Crystal record: Fr2Pd3Te4 (Fmmm)

The starting structure is a guess, made by putting other elements into another crystal's structure, with its cell estimated from like compounds, by learned potentials and a fit to DFT's volumes.

Structure relaxed by r2SCAN in our DFT code. Also run on that structure: the hybrid HSE06 (our DFT code). Relaxed separately: PBEsol (our DFT code) and the machine-learned potential PET-MAD-S 1.6.

Computing times, on virtual CPUs of a shared AMD EPYC server
Method | k-points | One run
r2SCAN (our DFT code) | 5×5×5 | 1.8 min on 1 CPU
r2SCAN (VASP) | 5×5×5 | not given
PBEsol (our DFT code) | 5×5×5 | 64 s on 1 CPU
r2SCAN+SOC (our DFT code) | 5×5×5 | 62 s on 4 CPUs
MS0 (VASP) | 5×5×5 | not given
HSE06 (our DFT code) | 3×3×3 | 57 s on 2 CPUs
PET-MAD-S 1.6 | n/a | under 1 s on 1 CPU
One run is the wall time to compute the 9-atom cell from scratch, at fixed geometry with those k-points, plus any analysis of its bands, orbitals and charges, which differs between methods. Semilocal runs correct the energies, forces and stresses of HSE06 (our DFT code) for a coarse k-mesh, and a single run's time leaves them out.

Spin-orbit coupling is left out of the properties listed below, though the crystal holds Te. The HSE06 k-mesh is coarse, which can put its gap about 0.1 eV off.

Band gap (eV): r2SCAN gives 0.86, HSE06 gives 1.28, PBEsol gives 0.63
Formation energy (eV/atom): r2SCAN gives −0.753, PBEsol gives −0.618, PET-MAD-S 1.6 gives −0.710
Volume per atom (Å³): r2SCAN gives 35.49, PBEsol gives 33.33, PET-MAD-S 1.6 gives 35.82
Bulk modulus (GPa): PBEsol gives 17, PET-MAD-S 1.6 gives 17
Harmonic-mean electron mass (m_e): r2SCAN gives 0.627, HSE06 gives 0.553
Harmonic-mean hole mass (m_e): PBEsol gives 0.70

In r2SCAN the gap is indirect; the valence edge is mainly Te p and Pd d; the conduction edge is mainly Te p and Pd d.

At 0 K, PBEsol finds no imaginary vibration at the zone centre.

The crystal is orthorhombic (Fmmm). Its primitive cell in extended XYZ format, in Å:
9
Lattice="0 6.0192 7.582 3.4993 0 7.582 3.4993 6.0192 0" pbc="T T T"
Pd 0 0 0
Pd 1.75 3.01 0
Pd 1.75 3.01 7.582
Te 3.499 2.012 9.292
Te 3.499 10.026 5.872
Te 3.499 10.026 9.292
Te 3.499 2.012 5.872
Fr 3.499 6.019 5.36
Fr 3.499 6.019 9.804